Relaxed structures from a DFT study of an O vacancy near the interface of Hf0.5Zr0.5O2/SiO2 on Si(001)

They can include metastable forms and reference structures, such as a clean host or a free molecule. Learned potentials proposed many of the starting structures, and made any amorphous part.

A reaction's end (H5Hf17O129Si122Zr16, charge +1), relaxed in HSE06:
289
Lattice="10.8885 0 0 0 10.8885 0 1.0861 -0.355 38.0228" pbc="T T T"
O 2.873 2.722 0.136
O 8.34 8.113 0.191
Si 4.045 3.849 0.301
Si 9.473 9.275 0.275
Si 1.617 1.723 0.422
Si 2.022 7.064 0.383
Si 4.121 9.396 0.439
Si 7.22 6.98 0.504
Si 7.517 1.803 0.6
Si 9.186 3.572 0.631
Si 2.842 0.054 1.634
Si 0.255 8.153 1.551
Si 8.491 0.016 1.727
Si 5.68 2.783 1.676
Si 3.035 5.463 1.72
Si 8.319 5.39 1.808
Si 5.649 8.195 1.753
Si 0.119 2.757 1.853
Si 4.281 1.38 2.996
Si 9.797 6.798 3.005
Si 1.54 9.533 3.011
Si 1.571 4.157 3.074
Si 4.354 6.8 3.133
Si 7.045 9.57 3.061
Si 9.798 1.292 3.198
Si 6.937 4.109 3.171
Si 5.64 0.025 4.395
Si 2.936 2.741 4.387
Si 8.362 2.706 4.442
Si 0.224 5.488 4.444
Si 2.924 8.187 4.391
Si 8.416 8.165 4.379
Si 5.653 5.467 4.546
Si 0.266 10.835 4.504
Si 1.615 1.372 5.797
Si 6.993 1.363 5.788
Si 4.259 4.08 5.813
Si 9.743 4.09 5.78
Si 1.579 6.843 5.787
Si 7.068 6.836 5.813
Si 4.294 9.54 5.771
Si 9.744 9.497 5.805
Si 8.37 -0.004 7.121
Si 0.221 2.727 7.138
Si 5.646 2.727 7.145
Si 2.917 5.471 7.142
Si 5.67 8.189 7.145
Si 2.96 0.016 7.166
Si 8.401 5.446 7.169
Si 0.215 8.156 7.169
Si 4.323 1.376 8.531
Si 9.724 1.359 8.482
Si 1.569 4.113 8.498
Si 7.007 4.08 8.504
Si 4.302 6.807 8.499
Si 9.753 6.804 8.544
Si 1.579 9.526 8.505
Si 7.035 9.545 8.511
Si 11.063 -0.025 9.833
Si 2.961 2.781 9.842
Si 5.7 0.02 9.877
Si 8.354 2.704 9.858
Si 5.654 5.442 9.866
Si 11.106 5.439 9.892
Si 2.958 8.177 9.864
Si 8.374 8.173 9.883
Si 1.568 1.375 11.078
Si 9.691 4.081 11.202
Si 1.592 6.817 11.225
Si 6.993 6.812 11.227
Si 4.36 9.53 11.208
Si 7.033 1.355 11.294
Si 4.322 4.102 11.279
Si 9.713 9.534 11.271
Si 2.972 0.082 12.408
Si 11.066 2.65 12.438
Si 2.972 5.512 12.614
Si 8.343 5.457 12.578
Si 5.685 8.173 12.641
Si 11.115 8.169 12.583
Si 8.335 -0.044 12.701
Si 5.681 2.725 12.663
Si 1.535 4.035 13.716
Si 1.674 9.602 13.753
Si 4.284 1.307 13.936
Si 9.789 1.32 13.934
Si 9.735 6.811 13.935
Si 7.017 4.118 14.033
Si 4.26 6.912 14.065
Si 7.008 9.474 14.158
Si 2.627 2.51 15.072
Si 10.935 5.173 15.07
Si 0.565 0.182 15.166
Si 8.729 2.964 15.193
Si 3.286 8.772 15.226
Si 5.101 10.394 15.237
Si 5.862 5.76 15.329
Si 8.244 7.842 15.466
O 1.571 1.387 15.614
O 9.842 4.079 15.685
O 7.065 6.764 15.778
H 0.826 5.794 16.163
O 3.05 3.317 16.423
O 8.178 2.195 16.532
H 5.377 -0.067 16.639
O 11.208 10.252 16.574
O 2.502 8.664 16.702
O 5.149 5.395 16.754
O 8.913 8.09 16.963
Si 1.29 9.367 17.538
Si 7.868 2.711 18.026
Si 2.589 3.382 17.965
O 6.473 3.523 17.952
O 10.046 5.924 18.026
O 1.071 3.986 18.106
Si 5.318 4.631 18.151
Si 9.795 7.515 18.199
O 11.229 8.257 18.236
O 9.22 3.486 18.522
O 2.659 1.908 18.603
Si 10.502 4.497 18.649
O 3.826 4.204 18.651
O 1.955 10.264 18.717
O 7.499 1.499 19.008
O 5.938 5.537 19.352
Si 2.053 0.761 19.539
O 9.022 7.746 19.646
O 11.445 1.271 19.942
O 6.672 10.087 20.023
O 10.71 4.722 20.239
Si 7.538 0.558 20.299
O 9.124 0.258 20.538
O 2.914 0.591 20.898
Si 6.361 5.172 20.867
Si 10.398 1.032 21.117
O 7.812 4.551 21.193
Si 9.2 7.985 21.237
Hf 6.007 8.782 21.312
O 5.267 4.138 21.511
O 6.343 6.647 21.567
O 10.364 8.951 21.624
O 7.062 1.224 21.687
O 3.264 5.747 21.78
Zr 9.733 4.48 21.85
O 10.047 2.411 21.977
O 4.16 8.237 21.97
O 9.328 6.589 22.11
O 7.854 8.547 22.059
O 2.801 3.158 22.239
O 1.563 7.695 22.19
Si 3.881 4.34 22.276
O 11.066 0.286 22.401
Si 3.023 7.19 22.437
O 5.489 10.211 22.639
Hf 3.072 1.041 22.802
O 11.269 4.854 23.227
Zr 0.682 9.217 23.152
O 2.584 9.956 23.332
Zr 7.584 6.617 23.372
Hf 6.584 0.852 23.57
O 4.86 1.902 23.554
O 1.556 1.831 23.817
O 3.848 4.527 23.949
O 6.459 4.995 23.898
Hf 10.405 1.544 24.016
O 8.389 2 24.061
O 8.855 4.907 24.058
O 3.343 7.201 24.113
O 5.885 7.594 24.127
Hf 1.799 3.841 24.238
Zr 4.456 9.19 24.158
O 11.469 7.81 24.706
O 10.511 10.591 24.789
Zr 10.438 6.032 24.854
O 8.726 7.445 24.871
Hf 5.027 5.92 25.047
O 6.212 10.171 24.991
O 3.674 0.364 25.102
Zr 7.507 3.623 25.096
O 10.959 3.11 25.32
O 1.386 5.494 25.548
O 6.514 1.719 25.554
Zr 4.482 2.275 25.654
O 2.657 3.021 25.977
O 5.569 4.033 26.054
Hf 2.167 7.362 26.053
O 3.741 8.816 26.098
O 6.664 6.261 26.38
H 8.414 10.384 26.405
O 3.751 6.068 26.57
O 9.893 6.129 26.845
Hf 8.272 7.531 26.84
Hf 10.421 10.436 26.826
Zr 6.502 -0.138 26.886
O 1.363 0.788 26.871
O 1.291 9.183 26.855
Zr 2.944 10.524 26.911
O 7.995 3.804 26.994
O 9.888 1.496 27.094
Hf 0.907 2.723 27.23
O 4.66 1.006 27.348
O 9.812 8.603 27.624
O 6.753 8.865 27.59
Zr 6.458 4.946 27.964
O 1.926 7.007 28.104
O 7.206 1.192 28.255
O 10.362 3.859 28.295
Hf 8.829 2.461 28.45
O 2.211 3.853 28.381
O 4.869 3.753 28.61
Zr 3.315 5.567 28.563
O 8.005 6.268 28.596
Hf 9.865 5.691 28.905
O 5.204 6.464 28.88
Zr 11.647 8.636 28.949
O 2.677 9.781 28.919
O 10.651 10.477 28.955
Zr 5.579 1.995 29.278
O 0.963 1.917 29.425
Hf 5.838 8.363 29.415
O 7.307 3.532 29.48
O 5.352 10.419 29.452
O 10.851 7.064 29.943
O 3.763 1.517 29.976
O 9.262 1.905 30.345
Hf 2.387 3.022 30.261
O 2.85 5.168 30.438
O 7.408 8.267 30.461
Hf 3.604 10.356 30.526
Zr 10.924 0.548 30.68
O 9.587 4.657 30.829
O 4.487 8.53 30.931
O 0.907 9.361 30.916
O 5.882 2.509 31.333
Zr 7.939 3.256 31.507
O 1.995 0.862 31.66
O 1.094 3.681 31.744
Si 7.739 8.448 32.027
O 3.568 3.438 32.091
Si 10.629 4.504 32.054
O 7.104 4.968 32.154
Hf 11.184 7.935 32.238
O 2.438 7.266 32.316
O 9.202 7.887 32.271
O 9.905 0.126 32.371
O 7.489 9.991 32.408
Si 4.857 2.634 32.605
Zr 2.575 5.231 32.55
O 11.276 5.873 32.584
O 7.847 1.734 32.727
O 3.262 9.873 32.725
O 6.537 7.627 32.84
Si 8.441 0.27 33.034
O 4.283 1.164 32.976
O 4.767 5.991 33.021
Hf 4.104 7.999 33.03
Si 2.788 0.5 33.054
O 9.815 3.636 33.173
Si 6.416 5.975 33.184
O 5.451 3.353 33.935
O 11.2 8.758 34.006
O 1.958 0.798 34.369
O 2.444 5.277 34.488
O 8.29 0.094 34.647
O 7.229 5.867 34.585
Si 10.026 3.46 34.844
O 3.455 7.668 34.871
O 11.548 2.894 35.161
O 8.825 2.527 35.333
O 9.29 7.484 35.311
O 3.51 2.554 35.399
O 9.67 4.937 35.377
Si 1.99 1.951 35.528
Si 5.135 2.816 35.469
Si 2.478 6.523 35.528
Si 10.768 8.182 35.456
O 6.231 1.599 35.582
Si 8.517 6.084 35.571
Si 7.84 1.273 35.662
O 11.862 7.047 35.791
O 5.457 3.81 36.714
O 10.812 9.253 36.693
O 1.909 1.252 36.979
O 2.9 5.945 36.976
O 7.888 6.023 37.057
O 8.17 0.827 37.159
H 10.73 3.62 37.308
H 5.854 9.615 37.25
O 4.122 7.914 37.977

A reaction's end (H5Hf17O129Si122Zr16, charge +1), relaxed in HSE06:
289
Lattice="10.8885 0 0 0 10.8885 0 1.0861 -0.355 38.0228" pbc="T T T"
O 2.861 2.727 0.135
O 8.332 8.109 0.187
Si 4.036 3.851 0.286
Si 9.458 9.277 0.284
Si 1.609 1.728 0.441
Si 2.014 7.079 0.4
Si 4.117 9.405 0.446
Si 7.207 6.978 0.491
Si 7.514 1.804 0.61
Si 9.182 3.575 0.639
Si 2.84 0.061 1.645
Si 0.245 8.163 1.561
Si 8.485 0.019 1.74
Si 5.672 2.79 1.671
Si 3.035 5.467 1.718
Si 8.31 5.395 1.804
Si 5.646 8.197 1.753
Si 0.114 2.765 1.867
Si 4.278 1.389 3.002
Si 9.789 6.802 3.008
Si 1.536 9.54 3.019
Si 1.571 4.165 3.079
Si 4.354 6.802 3.134
Si 7.04 9.571 3.068
Si 9.796 1.296 3.208
Si 6.931 4.114 3.168
Si 5.638 0.032 4.399
Si 8.357 2.712 4.443
Si 2.935 2.75 4.394
Si 0.222 5.496 4.447
Si 2.923 8.191 4.392
Si 8.413 8.17 4.387
Si 5.653 5.472 4.549
Si 0.266 10.842 4.513
Si 1.616 1.38 5.804
Si 6.993 1.37 5.791
Si 4.26 4.088 5.818
Si 9.741 4.095 5.781
Si 7.067 6.84 5.82
Si 1.578 6.851 5.79
Si 4.293 9.545 5.773
Si 9.745 9.502 5.812
Si 8.373 0.005 7.124
Si 0.22 2.735 7.142
Si 5.645 2.731 7.149
Si 2.92 5.482 7.146
Si 5.67 8.196 7.149
Si 2.962 0.022 7.17
Si 8.403 5.451 7.174
Si 0.219 8.163 7.175
Si 4.327 1.377 8.538
Si 9.726 1.367 8.489
Si 1.572 4.122 8.496
Si 7.006 4.085 8.507
Si 4.303 6.819 8.508
Si 9.758 6.81 8.546
Si 1.583 9.533 8.513
Si 7.039 9.552 8.511
Si 11.068 -0.017 9.839
Si 2.964 2.79 9.838
Si 5.707 0.02 9.884
Si 8.35 2.71 9.863
Si 11.115 5.448 9.893
Si 5.658 5.451 9.87
Si 2.965 8.192 9.879
Si 8.38 8.183 9.88
Si 1.575 1.387 11.078
Si 9.691 4.093 11.194
Si 1.598 6.827 11.232
Si 7.002 6.825 11.226
Si 4.376 9.536 11.233
Si 7.035 1.355 11.302
Si 4.322 4.109 11.275
Si 9.716 9.538 11.274
Si 2.991 0.111 12.413
Si 11.057 2.657 12.425
Si 2.98 5.519 12.616
Si 8.362 5.481 12.572
Si 11.118 8.178 12.59
Si 8.339 -0.049 12.71
Si 5.679 2.732 12.658
Si 5.706 8.165 12.668
Si 1.515 4.055 13.692
Si 1.697 9.611 13.732
Si 9.796 1.32 13.929
Si 4.285 1.339 13.964
Si 7.034 4.128 13.996
Si 9.743 6.823 13.959
Si 4.286 6.882 14.088
Si 7.03 9.47 14.19
Si 0.584 0.185 15.146
Si 2.599 2.556 15.066
Si 10.929 5.171 15.087
Si 8.719 2.969 15.167
Si 3.317 8.766 15.189
Si 5.112 10.404 15.236
Si 5.895 5.716 15.357
Si 8.261 7.825 15.525
O 1.571 1.403 15.604
O 9.825 4.078 15.669
O 7.064 6.759 15.809
H 0.786 5.765 16.22
O 2.919 3.474 16.379
O 8.107 2.221 16.484
O 11.224 10.222 16.536
H 5.366 -0.081 16.65
O 2.535 8.637 16.658
O 5.268 5.238 16.786
O 8.932 8.011 17.036
Si 1.318 9.332 17.483
Si 2.539 3.42 17.944
Si 7.893 2.628 18.026
O 6.43 3.319 18.141
Si 5.339 4.507 18.209
O 11.297 8.204 18.192
O 1.06 4.023 18.271
O 10.062 5.902 18.27
Si 9.852 7.498 18.277
O 2.614 1.875 18.375
O 9.2 3.471 18.476
O 3.814 4.149 18.66
O 1.973 10.231 18.66
Si 10.463 4.435 18.839
O 7.764 1.308 18.924
Si 2.05 0.778 19.383
O 5.927 5.44 19.407
O 9.183 7.886 19.738
O 11.435 1.284 19.809
O 6.788 10.018 20.004
Si 7.674 0.473 20.28
O 10.535 4.44 20.45
O 9.226 0.121 20.691
O 3.001 0.705 20.692
Si 6.305 5.093 20.942
Si 10.568 0.909 21.11
Hf 6.042 8.704 21.233
O 7.716 4.413 21.285
Si 9.247 7.931 21.346
O 7.055 1.28 21.546
O 5.178 4.068 21.574
O 6.292 6.59 21.597
O 3.252 5.768 21.851
O 4.191 8.269 22.007
O 0.757 0.136 22.077
O 10.165 2.147 22.1
Zr 9.542 4.21 22.098
O 9.293 6.478 22.083
O 7.829 8.458 22.065
O 10.239 8.918 22.068
O 2.666 3.214 22.284
Si 3.809 4.339 22.343
O 1.631 7.792 22.255
Si 3.064 7.22 22.491
Hf 2.682 1.091 22.585
O 5.72 10.093 22.622
Zr 0.8 9.303 23.284
Hf 6.483 0.919 23.389
O 11.14 4.779 23.352
Zr 7.602 6.701 23.406
O 2.772 10.159 23.575
O 4.449 1.571 23.705
O 8.549 2.716 23.822
O 1.299 1.868 23.853
O 6.393 5.069 23.863
O 3.827 4.467 24.016
H 8.558 10.124 24.016
O 8.803 5.167 24.149
Zr 4.552 9.197 24.142
O 8.271 0.135 24.218
O 3.395 7.21 24.161
O 5.927 7.65 24.249
Hf 10.189 1.586 24.302
Hf 1.713 3.823 24.309
O 11.558 7.888 24.825
O 10.746 10.546 24.778
Zr 10.471 6.146 24.879
O 8.779 7.608 24.86
Zr 7.506 3.86 25.104
Hf 5.021 5.961 25.08
O 5.824 10.426 25.09
O 6.566 1.966 25.224
Zr 4.528 2.434 25.625
O 10.893 3.067 25.553
O 1.422 5.539 25.565
O 2.641 3.023 25.98
O 5.511 4.116 26.116
Hf 2.22 7.417 26.141
O 3.628 9.065 26.074
Zr 7.267 -0.09 26.44
O 6.749 6.234 26.359
O 3.814 6.184 26.643
O 9.262 1.092 26.686
O 9.872 6.069 26.802
Hf 8.275 7.686 26.822
Hf 10.389 10.214 26.792
O 1.315 0.794 26.921
O 1.304 9.15 27.021
O 7.95 3.801 27.054
O 4.338 1.169 27.175
Hf 1.045 2.755 27.336
Zr 2.893 10.539 27.269
O 6.775 9.02 27.532
O 9.912 8.395 27.774
Zr 6.497 5.002 28.021
O 7.027 1.142 28.069
O 10.295 3.681 28.236
O 2.015 7.054 28.201
Hf 8.723 2.322 28.309
O 2.218 3.964 28.428
O 4.867 3.851 28.668
Zr 3.416 5.648 28.668
O 8.023 6.246 28.663
Hf 9.856 5.597 28.822
O 5.263 6.602 28.904
O 10.591 10.504 28.873
Zr 11.582 8.537 29.026
O 2.619 9.819 29.122
Zr 5.508 1.952 29.19
Hf 5.875 8.546 29.348
O 0.99 1.931 29.413
O 7.286 3.391 29.426
O 5.313 10.577 29.545
O 3.686 1.557 29.943
O 10.874 6.884 29.944
O 9.197 1.796 30.219
Hf 2.384 3.072 30.285
O 7.432 8.399 30.409
O 2.902 5.185 30.508
Zr 10.861 0.527 30.628
Hf 3.653 10.439 30.685
O 9.563 4.554 30.812
O 11.561 9.312 30.938
O 4.533 8.607 30.955
O 5.825 2.461 31.278
Zr 7.899 3.193 31.436
O 1.931 0.79 31.677
O 1.074 3.671 31.751
Si 7.715 8.432 31.998
O 3.519 3.394 32.13
Si 10.586 4.464 32.055
O 7.064 4.894 32.124
O 2.406 7.234 32.318
O 9.149 7.806 32.259
Hf 11.122 7.881 32.282
O 9.879 0.16 32.353
O 7.479 9.948 32.475
Si 4.825 2.569 32.567
Zr 2.532 5.201 32.598
O 11.226 5.824 32.623
O 7.798 1.703 32.689
O 6.506 7.569 32.749
O 3.179 9.815 32.79
O 4.223 1.073 32.862
Si 8.425 0.262 33.037
O 4.747 5.945 33.033
Hf 4.092 7.955 33.004
Si 2.7 0.448 33.084
Si 6.402 5.931 33.145
O 9.799 3.586 33.183
O 5.43 3.252 33.909
O 11.144 8.771 34.012
O 1.912 0.781 34.406
O 2.427 5.269 34.529
O 7.229 5.858 34.543
O 8.305 0.111 34.654
Si 10.003 3.452 34.849
O 3.463 7.655 34.865
O 11.526 2.889 35.181
O 9.273 7.481 35.319
O 3.493 2.516 35.39
O 8.791 2.542 35.358
O 9.658 4.937 35.367
Si 5.119 2.775 35.462
Si 2.475 6.536 35.543
Si 10.744 8.19 35.47
O 6.216 1.563 35.606
Si 1.962 1.946 35.553
Si 8.499 6.078 35.556
Si 7.832 1.266 35.68
O 11.859 7.071 35.787
O 5.438 3.793 36.689
O 10.792 9.263 36.703
O 1.888 1.253 37.005
O 2.884 5.961 36.994
O 7.866 6.023 37.042
O 8.173 0.814 37.173
H 10.727 3.621 37.315
H 5.848 9.624 37.257
O 4.113 7.927 37.987
